Relaxed surfaces of YAlSi7Zn7Cu16Te32 (Cm)

Miller indices refer to the conventional cell with roughly a = 16.9 Å, b = 16.9 Å, c = 11.9 Å, beta = 90.0°. A slab's termination, or an adsorbate's site, needn't be the most stable one. Unless it was free, the lattice is the bulk crystal's, which may come from another functional.

A (001) slab (1 Al, 16 Cu, 7 Si, 32 Te, 1 Y and 7 Zn atoms), relaxed in r2SCAN with the first 24 atoms held:
64
Lattice="12.0239 0 0 0.0105 12.0239 0 0 0 27.2849" pbc="T T F"
Te 4.578 1.443 12.218
Te 1.447 4.576 12.218
Te 7.453 4.569 12.217
Te 4.575 7.449 12.217
Te 10.569 7.453 12.227
Te 7.462 10.563 12.227
Te 10.371 1.651 12.355
Te 1.66 10.37 12.355
Cu 8.979 0.001 13.714
Cu 6.016 3.002 13.658
Cu 12.025 3.058 13.702
Cu 3.007 6.014 13.658
Cu 9.004 6 13.672
Cu 0.008 8.979 13.714
Cu 6.008 8.999 13.672
Cu 3.068 12.022 13.702
Te 1.555 1.553 15.075
Te 7.533 1.561 15.14
Te 4.459 4.456 15.082
Te 10.464 4.482 15.143
Te 1.568 7.532 15.14
Te 7.563 7.556 15.101
Te 4.491 10.461 15.143
Te 10.482 10.473 15.092
Te 1.657 1.667 8.768
Te 10.321 10.264 8.807
Cu 9.05 6.078 8.938
Cu 3.021 5.959 8.988
Te 7.426 1.402 9.101
Te 4.846 4.398 9.127
Te 10.767 4.402 9.134
Te 1.278 7.607 9.129
Te 4.59 10.633 9.104
Te 7.217 7.633 9.164
Zn 3.018 2.928 10.507
Y 12.032 12.02 10.456
Si 5.999 0.018 10.578
Zn 8.902 2.971 10.602
Si 0.018 6.003 10.644
Zn 3.12 9.043 10.601
Al 9.009 9.048 10.576
Si 5.995 5.988 10.706
Si 8.936 3.072 16.645
Si 3.091 8.941 16.645
Zn 6.006 6.001 16.662
Zn 12.028 6.008 16.722
Zn 12.031 12.017 16.731
Si 3.009 3.036 16.846
Zn 6.018 12.02 16.786
Si 9.013 8.97 16.873
Cu 5.319 3.478 17.341
Cu 2.459 0.705 17.386
Cu 0.471 2.378 17.409
Cu 6.701 8.514 17.37
Cu 11.54 9.626 17.427
Cu 9.55 11.299 17.398
Te 7.537 4.443 18.249
Te 10.263 1.591 18.322
Te 1.552 4.471 18.347
Te 4.471 7.552 18.251
Te 1.759 10.417 18.321
Te 10.473 7.527 18.363
Te 4.537 1.448 18.58
Te 7.472 10.562 18.592

A (001) slab (1 Al, 16 Cu, 7 Si, 32 Te, 1 Y and 7 Zn atoms), relaxed in r2SCAN with the first 32 atoms held:
64
Lattice="12.0239 0 0 0.0105 12.0239 0 0 0 25.9711" pbc="T T F"
Te 4.578 1.443 10.904
Te 1.447 4.576 10.904
Te 7.453 4.569 10.903
Te 4.575 7.449 10.903
Te 10.569 7.453 10.913
Te 7.462 10.563 10.913
Te 10.371 1.651 11.041
Te 1.66 10.37 11.041
Cu 6.016 3.002 12.344
Cu 3.007 6.014 12.344
Cu 8.979 0.001 12.4
Cu 12.025 3.058 12.388
Cu 9.004 6 12.359
Cu 0.008 8.979 12.4
Cu 6.008 8.999 12.359
Cu 3.068 12.022 12.388
Te 1.555 1.553 13.762
Te 7.533 1.561 13.826
Te 4.459 4.456 13.768
Te 10.464 4.482 13.829
Te 1.568 7.532 13.826
Te 7.563 7.556 13.787
Te 4.491 10.461 13.829
Te 10.482 10.473 13.778
Zn 0.008 0.008 15.327
Zn 6.001 0.007 15.334
Si 3.007 3.004 15.314
Si 9.018 3.001 15.349
Zn 0.012 6.001 15.334
Zn 6.004 5.999 15.328
Si 3.009 9.016 15.349
Si 9.024 9.016 15.315
Te 1.703 1.701 7.502
Te 10.295 10.286 7.53
Te 7.368 1.486 7.813
Te 10.692 4.506 7.816
Te 4.638 4.634 7.818
Te 1.493 7.367 7.813
Te 7.42 7.413 7.838
Te 4.516 10.688 7.816
Zn 3.068 3.066 9.205
Al 8.972 8.964 9.247
Y 12.03 12.019 9.163
Si 5.993 0.028 9.274
Zn 8.969 3.053 9.27
Si 0.033 5.992 9.274
Zn 3.06 8.966 9.27
Si 6.013 6.007 9.353
Cu 2.457 0.635 16.064
Cu 0.637 2.456 16.064
Cu 5.37 3.544 16.075
Cu 3.549 5.367 16.075
Cu 8.469 6.641 16.088
Cu 6.648 8.463 16.088
Cu 11.402 9.574 16.076
Cu 9.584 11.394 16.076
Te 10.425 1.607 17.01
Te 7.608 4.401 17.015
Te 4.408 7.604 17.015
Te 1.616 10.424 17.01
Te 10.601 7.448 17.136
Te 7.458 10.594 17.136
Te 4.572 1.424 17.15
Te 1.428 4.571 17.15

A (11-1) slab (2 Al, 32 Cu, 14 Si, 64 Te, 2 Y and 14 Zn atoms), relaxed in r2SCAN with the first 64 atoms held:
128
Lattice="12.0239 0 0 0.0062 16.9651 0 0 0 30.4871" pbc="T T F"
Te 4.554 6.306 11.903
Si 5.993 8.429 11.949
Te 10.452 2.098 11.971
Te 4.454 2.156 11.995
Cu 0.002 4.106 11.985
Cu 6.007 4.2 11.965
Te 10.342 6.062 11.965
Y 0.006 8.456 11.978
Te 10.367 10.812 12.019
Cu 6.012 12.689 11.989
Cu 12.021 12.76 11.98
Te 4.455 14.724 11.972
Te 10.46 14.786 11.996
Zn 0.008 16.924 11.99
Zn 6 16.918 11.988
Te 4.573 10.569 12.069
Te 1.55 12.663 14.015
Cu 3.005 2.068 14.105
Cu 9.018 2.064 14.092
Te 1.454 4.11 14.096
Te 7.426 4.101 14.125
Zn 3.045 6.29 14.142
Al 8.953 6.274 14.143
Te 7.448 8.517 14.125
Cu 3.053 10.592 14.139
Cu 8.974 10.602 14.147
Te 7.529 12.714 14.055
Si 3.002 14.787 14.091
Si 9.014 14.809 14.119
Te 1.568 16.913 14.129
Te 7.554 16.928 14.18
Te 1.645 8.471 14.352
Te 4.579 2.09 16.136
Te 10.553 2.052 16.14
Si 0.002 4.151 16.21
Te 10.467 10.475 16.218
Zn 0.004 12.673 16.215
Zn 5.997 12.677 16.221
Te 4.481 14.847 16.187
Te 10.475 14.873 16.242
Cu 6.001 16.913 16.217
Cu 12.026 16.908 16.15
Si 5.987 4.205 16.266
Te 4.561 6.304 16.315
Te 10.555 6.314 16.319
Cu 5.993 8.43 16.252
Cu 12.017 8.444 16.296
Te 4.476 10.503 16.263
Te 1.653 16.875 18.098
Zn 3.049 2.093 18.305
Zn 8.96 2.095 18.32
Te 1.432 4.27 18.343
Te 7.438 4.263 18.347
Cu 2.992 6.304 18.349
Te 1.553 8.426 18.327
Te 7.548 8.415 18.282
Si 9.009 10.527 18.335
Cu 3.05 14.747 18.303
Cu 8.939 14.738 18.293
Te 7.453 16.825 18.329
Cu 8.99 6.305 18.369
Si 2.994 10.552 18.359
Te 7.524 12.617 18.392
Te 1.542 12.681 18.425
Te 4.517 6.377 7.264
Te 10.377 6.466 7.54
Te 4.506 10.671 7.573
Te 4.457 14.825 7.555
Te 4.208 2.059 7.724
Te 10.446 10.674 7.691
Te 10.529 14.81 7.668
Te 10.3 2.104 7.752
Zn 5.504 4.301 8.262
Cu 5.514 8.434 8.259
Si 5.544 12.772 8.327
Cu 11.563 0.018 8.38
Zn 11.525 4.384 8.4
Cu 11.558 8.513 8.357
Cu 5.511 16.958 8.357
Si 11.577 12.738 8.46
Cu 3.366 6.245 9.541
Te 1.704 8.284 9.584
Cu 9.066 6.272 9.701
Zn 3.054 10.453 9.834
Cu 3.11 14.849 9.774
Cu 9.082 14.85 9.816
Te 1.565 16.905 9.835
Te 7.538 16.895 9.813
Si 2.943 2.097 9.895
Si 8.948 2.069 9.872
Te 7.537 4.19 9.93
Te 7.453 8.31 9.865
Zn 8.888 10.525 9.888
Te 1.557 12.767 9.921
Te 7.469 12.817 9.883
Te 1.629 4.293 9.987
Te 4.582 14.76 20.342
Te 4.523 6.24 20.408
Zn 5.947 8.592 20.425
Te 10.425 14.527 20.44
Si 5.944 16.929 20.392
Te 10.432 2.107 20.501
Te 4.673 2.199 20.48
Cu 12.013 4.127 20.502
Te 10.413 6.146 20.487
Zn 11.928 8.452 20.454
Te 10.428 10.589 20.464
Te 4.451 10.737 20.469
Cu 0.149 12.553 20.619
Cu 6.375 4.352 20.726
Cu 6.259 12.79 20.654
Y 0.265 16.821 20.716
Si 8.227 5.97 21.731
Al 8.177 14.332 21.708
Si 2.525 6.199 21.882
Cu 8.441 10.31 21.989
Cu 2.455 10.489 22.002
Cu 2.752 1.95 22.064
Cu 8.482 1.929 22.053
Zn 2.697 14.636 22.259
Te 1.512 4.098 22.613
Te 7.32 8.142 22.646
Te 7.247 16.72 22.557
Te 1.422 8.284 22.663
Te 1.37 12.553 22.869
Te 7.467 4.013 23.03
Te 7.275 12.318 22.978
Te 1.834 16.894 23.217

A (111) slab (2 Al, 32 Cu, 14 Si, 64 Te, 2 Y and 14 Zn atoms), relaxed in r2SCAN with the first 64 atoms held:
128
Lattice="12.0239 0 0 -0.0148 16.9712 0 0 0 30.4893" pbc="T T F"
Te 7.447 14.832 11.914
Te 1.649 2.368 12.025
Cu -0.002 4.313 12.007
Cu 5.997 4.269 11.992
Te 1.557 6.344 11.997
Te 7.553 6.299 11.986
Zn 0.001 8.493 11.985
Zn 5.994 8.49 11.98
Te 1.562 10.632 11.984
Te 7.548 10.683 11.999
Cu -0.004 12.653 11.988
Cu 5.995 12.72 11.993
Te 1.647 14.601 11.963
Si 5.983 16.938 11.973
Y -0.005 16.966 12
Te 7.452 2.141 12.071
Te 10.471 4.226 14.037
Te 4.578 0.077 14.113
Cu 3.058 2.147 14.146
Te 4.481 4.271 14.065
Si 9.013 6.343 14.099
Si 2.998 6.367 14.123
Te 10.452 8.465 14.125
Cu 3.005 10.599 14.104
Cu 9.018 10.586 14.1
Te 4.579 12.629 14.135
Te 10.553 12.634 14.097
Zn 3.049 14.799 14.147
Zn 8.96 14.813 14.149
Cu 8.979 2.154 14.156
Te 4.454 8.488 14.183
Te 10.371 0.026 14.357
Cu 0.002 8.47 16.132
Te 1.454 10.581 16.145
Te 7.426 10.609 16.137
Te 1.555 2.014 16.216
Zn 0.008 4.214 16.235
Zn 6.001 4.219 16.239
Te 7.529 6.391 16.189
Cu 6.007 8.45 16.226
Si 0.002 12.695 16.196
Cu 6.001 16.959 16.233
Te 7.533 2.054 16.267
Te 1.546 6.424 16.253
Si 5.987 12.751 16.25
Te 1.432 14.827 16.324
Te 7.438 14.831 16.317
Cu -0.014 16.95 16.304
Te 10.342 8.441 18.088
Si 3.007 2.081 18.34
Cu 3.054 6.293 18.318
Cu 8.943 6.283 18.309
Te 4.554 8.378 18.333
Zn 3.045 10.617 18.326
Al 8.953 10.618 18.309
Te 4.561 12.791 18.349
Te 4.445 16.933 18.268
Te 10.45 16.957 18.33
Si 9.018 2.108 18.362
Te 4.485 4.176 18.41
Te 10.479 4.231 18.435
Te 10.555 12.795 18.359
Cu 2.992 14.824 18.358
Cu 8.99 14.844 18.359
Te 7.479 6.541 7.256
Te 7.485 14.996 7.29
Te 1.6 14.968 7.514
Te 1.613 2.222 7.702
Te 7.588 2.357 7.67
Te 1.462 6.377 7.725
Te 7.777 10.676 7.712
Te 1.639 10.594 7.797
Cu 0.496 0.068 8.345
Cu 6.53 0.106 8.295
Cu 6.462 8.601 8.271
Zn 6.499 12.914 8.311
Zn 0.454 12.902 8.421
Si 0.468 4.269 8.459
Cu 0.36 8.519 8.463
Si 6.854 4.619 8.677
Cu 8.58 6.191 9.586
Cu 8.61 14.729 9.564
Te 10.32 16.788 9.573
Cu 2.877 14.843 9.71
Al 8.991 1.992 9.841
Te 4.621 4.453 9.849
Cu 2.972 6.431 9.841
Te 4.484 8.493 9.791
Zn 3.193 2.151 9.923
Te 10.463 4.313 9.943
Te 10.325 8.359 9.852
Si 3.053 10.624 9.88
Si 9.029 10.586 9.89
Te 4.448 12.762 9.947
Te 4.55 16.864 9.865
Te 10.363 12.775 10.011
Zn 6.05 0.099 20.411
Te 1.54 6.222 20.421
Te 7.413 6.242 20.353
Si 6.043 8.39 20.42
Te 7.492 14.74 20.437
Te 1.481 14.791 20.441
Zn 0.032 0.132 20.47
Te 1.566 2.248 20.45
Te 7.567 2.236 20.469
Te 7.444 10.596 20.495
Te 1.572 10.707 20.508
Cu 5.906 12.681 20.549
Cu 11.879 4.253 20.633
Cu 11.987 12.7 20.561
Cu 5.787 4.191 20.651
Y 11.729 8.463 20.764
Si 9.496 14.713 21.908
Si 3.476 14.791 21.919
Cu 9.545 2 22.015
Cu 3.563 2.131 21.979
Zn 3.605 6.069 21.987
Cu 3.609 10.627 21.966
Cu 9.345 10.413 22.136
Zn 9.313 6.167 22.25
Te 4.779 8.458 22.568
Te 4.568 16.886 22.65
Te 10.493 12.612 22.68
Te 10.586 16.795 22.712
Te 4.59 12.781 22.782
Te 10.631 4.073 22.854
Te 4.77 4.059 22.984
Te 10.211 8.376 23.296

A (100) slab (2 Al, 32 Cu, 14 Si, 64 Te, 2 Y and 14 Zn atoms), relaxed in r2SCAN with the first 63 atoms held:
128
Lattice="11.9727 0 0 0 16.9969 0 0 0 30.3147" pbc="T T F"
Te 10.41 4.259 11.95
Te 4.424 8.498 11.945
Te 10.41 12.738 11.95
Te 4.433 0 11.952
Cu 3.055 2.153 11.992
Cu 8.912 2.181 11.973
Cu 2.999 6.37 12.018
Cu 8.976 6.383 12.019
Cu 2.999 10.627 12.018
Cu 8.976 10.614 12.019
Cu 3.055 14.844 11.992
Cu 8.912 14.816 11.973
Te 4.481 4.278 12.074
Te 10.43 8.498 12.132
Te 4.481 12.719 12.074
Te 7.552 2.187 14.149
Te 1.695 2.336 14.143
Si 6.003 4.247 14.142
Zn 0.007 4.314 14.145
Te 7.542 6.31 14.14
Te 1.557 6.463 14.141
Si 0.041 8.498 14.122
Zn 5.982 8.498 14.129
Te 1.557 10.534 14.141
Te 7.542 10.687 14.14
Zn 0.007 12.683 14.145
Si 6.003 12.75 14.142
Te 1.695 14.661 14.143
Te 7.552 14.81 14.149
Y 0.003 0 14.159
Zn 5.981 0 14.159
Te 4.482 4.273 16.211
Te 10.423 8.498 16.156
Te 4.482 12.724 16.211
Te 4.415 0 16.344
Cu 3.041 2.162 16.308
Cu 8.923 2.156 16.312
Te 10.404 4.254 16.337
Cu 3.012 6.379 16.251
Cu 8.962 6.368 16.278
Te 4.44 8.498 16.332
Cu 3.012 10.618 16.251
Cu 8.962 10.629 16.278
Te 10.404 12.742 16.337
Cu 3.041 14.835 16.308
Cu 8.923 14.841 16.312
Te 10.279 0 16.492
Al 11.967 8.498 18.316
Si 5.966 0 18.398
Te 7.493 2.061 18.43
Te 1.556 2.215 18.404
Zn 5.986 4.237 18.397
Si 11.934 4.231 18.395
Te 1.565 6.301 18.384
Te 7.482 6.431 18.366
Si 5.967 8.498 18.397
Te 7.482 10.566 18.366
Te 1.565 10.696 18.384
Zn 5.986 12.76 18.397
Si 11.934 12.766 18.395
Te 1.556 14.782 18.404
Te 7.493 14.936 18.43
Zn 11.966 0 18.475
Te 10.706 0 7.37
Te 4.586 4.302 7.485
Te 4.586 12.695 7.485
Te 10.48 8.498 7.615
Te 4.501 0 7.822
Te 10.519 4.179 7.821
Te 4.605 8.498 7.783
Te 10.519 12.818 7.821
Cu 9.415 1.912 8.343
Cu 3.448 2.264 8.31
Cu 3.448 14.733 8.31
Cu 9.415 15.085 8.343
Cu 3.419 6.332 8.359
Cu 9.438 6.377 8.366
Cu 9.438 10.62 8.366
Cu 3.419 10.665 8.359
Al 11.825 0 9.673
Zn 5.831 4.277 9.721
Zn 5.831 12.72 9.721
Zn 11.818 8.498 9.8
Si 5.951 0 9.868
Te 7.432 2.109 9.867
Te 1.512 2.158 9.92
Si 11.926 4.246 9.884
Te 1.476 6.318 9.942
Te 7.488 6.422 9.942
Si 5.981 8.498 9.878
Te 7.488 10.575 9.942
Te 1.476 10.679 9.942
Si 11.926 12.751 9.884
Te 1.512 14.839 9.92
Te 7.432 14.888 9.867
Te 10.266 0 11.787
Te 10.325 8.498 20.308
Te 4.434 0 20.439
Te 10.374 4.241 20.422
Te 10.374 12.756 20.422
Cu 3.029 2.196 20.538
Cu 8.861 6.36 20.539
Te 4.425 8.498 20.453
Cu 8.861 10.637 20.539
Cu 3.029 14.801 20.538
Cu 8.868 2.126 20.618
Te 4.51 4.274 20.563
Cu 2.976 6.329 20.6
Cu 2.976 10.668 20.6
Te 4.51 12.723 20.563
Cu 8.868 14.871 20.618
Te 10.397 0 20.669
Zn 0.477 4.22 21.996
Zn 0.477 12.777 21.996
Si 0.451 0 22.067
Zn 6.492 0 22.123
Zn 6.52 8.498 22.091
Te 1.675 2.015 22.789
Te 7.565 2.253 22.812
Te 7.633 6.268 22.778
Y 11.845 8.498 22.765
Te 7.633 10.729 22.778
Te 7.565 14.744 22.812
Te 1.675 14.982 22.789
Si 5.834 4.268 22.857
Te 1.718 6.264 22.911
Te 1.718 10.733 22.911
Si 5.834 12.729 22.857

A (100) slab (2 Al, 32 Cu, 14 Si, 64 Te, 2 Y and 14 Zn atoms), relaxed in r2SCAN with the first 63 atoms held:
128
Lattice="11.9727 0 0 0 16.9969 0 0 0 30.3147" pbc="T T F"
Te 10.41 4.259 11.95
Te 4.424 8.498 11.945
Te 10.41 12.738 11.95
Te 4.433 0 11.952
Cu 3.055 2.153 11.992
Cu 8.912 2.181 11.973
Cu 2.999 6.37 12.018
Cu 8.976 6.383 12.019
Cu 2.999 10.627 12.018
Cu 8.976 10.614 12.019
Cu 3.055 14.844 11.992
Cu 8.912 14.816 11.973
Te 4.481 4.278 12.074
Te 10.43 8.498 12.132
Te 4.481 12.719 12.074
Te 7.552 2.187 14.149
Te 1.695 2.336 14.143
Si 6.003 4.247 14.142
Zn 0.007 4.314 14.145
Te 7.542 6.31 14.14
Te 1.557 6.463 14.141
Si 0.041 8.498 14.122
Zn 5.982 8.498 14.129
Te 1.557 10.534 14.141
Te 7.542 10.687 14.14
Zn 0.007 12.683 14.145
Si 6.003 12.75 14.142
Te 1.695 14.661 14.143
Te 7.552 14.81 14.149
Y 0.003 0 14.159
Zn 5.981 0 14.159
Te 4.482 4.273 16.211
Te 10.423 8.498 16.156
Te 4.482 12.724 16.211
Te 4.415 0 16.344
Cu 3.041 2.162 16.308
Cu 8.923 2.156 16.312
Te 10.404 4.254 16.337
Cu 3.012 6.379 16.251
Cu 8.962 6.368 16.278
Te 4.44 8.498 16.332
Cu 3.012 10.618 16.251
Cu 8.962 10.629 16.278
Te 10.404 12.742 16.337
Cu 3.041 14.835 16.308
Cu 8.923 14.841 16.312
Te 10.279 0 16.492
Al 11.967 8.498 18.316
Si 5.966 0 18.398
Te 7.493 2.061 18.43
Te 1.556 2.215 18.404
Zn 5.986 4.237 18.397
Si 11.934 4.231 18.395
Te 1.565 6.301 18.384
Te 7.482 6.431 18.366
Si 5.967 8.498 18.397
Te 7.482 10.566 18.366
Te 1.565 10.696 18.384
Zn 5.986 12.76 18.397
Si 11.934 12.766 18.395
Te 1.556 14.782 18.404
Te 7.493 14.936 18.43
Zn 11.966 0 18.475
Te 10.676 0 7.376
Te 4.571 4.29 7.491
Te 4.571 12.707 7.491
Te 10.511 8.498 7.588
Te 4.512 0 7.818
Te 10.526 4.197 7.818
Te 4.59 8.498 7.798
Te 10.526 12.8 7.818
Cu 9.42 1.943 8.341
Cu 3.439 2.247 8.318
Cu 3.439 14.75 8.318
Cu 9.42 15.054 8.341
Cu 3.418 6.323 8.363
Cu 9.441 6.4 8.364
Cu 9.441 10.597 8.364
Cu 3.418 10.674 8.363
Al 11.812 0 9.666
Zn 5.831 4.278 9.72
Zn 5.831 12.719 9.72
Zn 11.815 8.498 9.791
Si 5.953 0 9.868
Te 7.434 2.109 9.865
Te 1.505 2.155 9.923
Si 11.925 4.247 9.882
Te 1.478 6.318 9.946
Te 7.49 6.422 9.936
Si 5.981 8.498 9.88
Te 7.49 10.575 9.936
Te 1.478 10.679 9.946
Si 11.925 12.75 9.882
Te 1.505 14.841 9.923
Te 7.434 14.888 9.865
Te 10.264 0 11.788
Te 10.33 8.498 20.32
Te 4.432 0 20.437
Te 10.379 4.245 20.425
Te 4.419 8.498 20.449
Te 10.379 12.752 20.425
Cu 3.023 2.194 20.541
Cu 8.859 6.361 20.539
Cu 8.859 10.636 20.539
Cu 3.023 14.803 20.541
Cu 8.874 2.126 20.614
Te 4.506 4.272 20.559
Cu 2.973 6.328 20.603
Cu 2.973 10.669 20.603
Te 4.506 12.725 20.559
Cu 8.874 14.871 20.614
Te 10.4 0 20.671
Zn 0.485 4.219 21.994
Zn 0.485 12.778 21.994
Si 0.452 0 22.071
Zn 6.488 0 22.12
Zn 6.507 8.498 22.089
Y 11.929 8.498 22.732
Te 1.676 2.013 22.794
Te 7.566 2.254 22.807
Si 5.841 4.267 22.839
Te 7.624 6.268 22.774
Te 7.624 10.729 22.774
Si 5.841 12.73 22.839
Te 7.566 14.743 22.807
Te 1.676 14.984 22.794
Te 1.754 6.236 22.933
Te 1.754 10.761 22.933

A (010) slab (2 Al, 32 Cu, 14 Si, 64 Te, 2 Y and 14 Zn atoms), relaxed in r2SCAN with the first 64 atoms held:
128
Lattice="11.9727 0 0 0.0087 17.0117 0 0 0 30.448" pbc="T T F"
Te 4.433 2.192 11.964
Te 10.278 2.373 11.964
Si 5.971 4.253 11.964
Al 11.971 4.334 11.964
Te 4.444 6.318 11.964
Te 10.427 6.494 11.964
Si 0.046 8.528 11.964
Zn 5.987 8.521 11.964
Te 10.434 10.518 11.964
Te 4.428 10.706 11.964
Zn 11.975 12.681 11.964
Si 5.975 12.759 11.964
Te 10.288 14.664 11.964
Te 4.423 14.812 11.964
Y 0.012 16.997 11.964
Zn 5.989 16.997 11.964
Te 7.486 4.285 14.031
Te 1.561 8.51 13.999
Te 7.502 12.726 14.024
Cu 3.055 2.152 14.116
Cu 8.912 2.171 14.145
Cu 3.016 6.399 14.083
Cu 8.966 6.373 14.094
Cu 3.004 10.633 14.092
Cu 8.981 10.631 14.079
Cu 3.05 14.848 14.126
Cu 8.932 14.844 14.12
Te 1.57 4.266 14.161
Te 7.547 8.51 14.152
Te 1.565 12.753 14.178
Te 7.561 17.007 14.15
Te 1.695 0.002 14.3
Zn 0.012 8.506 16.148
Si 6.003 0.002 16.211
Te 4.481 2.071 16.242
Te 10.41 2.195 16.223
Zn 5.99 4.253 16.225
Si 11.938 4.255 16.231
Te 10.409 6.314 16.208
Te 4.487 6.439 16.189
Si 6.008 8.508 16.215
Te 4.486 10.577 16.184
Te 10.414 10.701 16.203
Zn 5.994 12.759 16.2
Si 11.943 12.761 16.195
Te 10.413 14.819 16.218
Te 4.491 14.945 16.236
Zn 0.007 0 16.277
Te 1.7 8.507 18.126
Te 1.561 4.247 18.247
Te 7.542 0.004 18.273
Cu 2.999 2.127 18.333
Cu 8.976 2.125 18.347
Cu 3.045 6.342 18.3
Cu 8.928 6.338 18.306
Te 7.557 8.501 18.275
Cu 3.06 10.658 18.309
Cu 8.916 10.677 18.281
Te 1.574 12.772 18.264
Cu 3.02 14.905 18.342
Cu 8.97 14.879 18.332
Te 1.557 0.004 18.427
Te 7.498 4.22 18.401
Te 7.491 12.79 18.394
Te 4.471 2.081 7.52
Te 10.322 2.255 7.533
Si 0.165 4.238 7.465
Te 4.308 6.554 7.53
Si 6.158 8.496 7.452
Te 4.332 10.481 7.5
Te 10.347 14.78 7.549
Te 4.529 14.973 7.478
Te 10.338 6.215 7.562
Te 10.339 10.692 7.609
Zn 11.55 0.103 8.195
Si 5.624 0.031 8.278
Zn 5.477 4.439 8.324
Zn 11.491 8.36 8.344
Zn 5.489 12.604 8.288
Si 11.527 12.739 8.315
Te 1.731 17.001 9.593
Cu 8.984 2.226 9.71
Cu 3.11 10.587 9.747
Cu 3.114 14.831 9.709
Te 7.592 0.026 9.801
Cu 3.069 2.2 9.759
Te 1.504 4.261 9.799
Cu 3.072 6.32 9.772
Cu 9.019 6.462 9.752
Te 7.443 8.491 9.778
Cu 8.969 10.532 9.83
Te 1.585 12.718 9.755
Cu 8.957 14.829 9.77
Te 7.509 4.326 9.924
Te 1.588 8.479 9.929
Te 7.496 12.699 9.915
Te 4.465 2.139 20.409
Te 10.483 2.065 20.432
Te 4.48 6.333 20.406
Te 10.42 6.296 20.413
Te 4.492 10.676 20.423
Te 10.444 10.704 20.384
Te 4.488 14.862 20.426
Te 10.451 14.972 20.431
Si 0.049 0.019 20.497
Si 5.967 4.222 20.474
Al 0.046 12.801 20.528
Si 5.984 12.776 20.474
Zn 0.096 4.234 20.574
Zn 6.129 8.507 20.574
Zn 6.132 17.007 20.6
Y 0.438 8.462 20.806
Cu 8.527 1.992 21.999
Cu 2.542 2.152 22.008
Cu 8.482 6.3 21.999
Cu 8.501 10.645 21.991
Cu 2.533 14.801 21.969
Cu 8.505 15.014 22.034
Cu 2.652 10.747 22.128
Cu 2.711 6.433 22.2
Te 7.301 4.151 22.588
Te 7.343 12.818 22.572
Te 1.416 16.994 22.59
Te 1.53 4.296 22.713
Te 7.51 8.488 22.73
Te 1.311 12.773 22.758
Te 7.299 0.007 22.874
Te 2.05 8.584 23.259
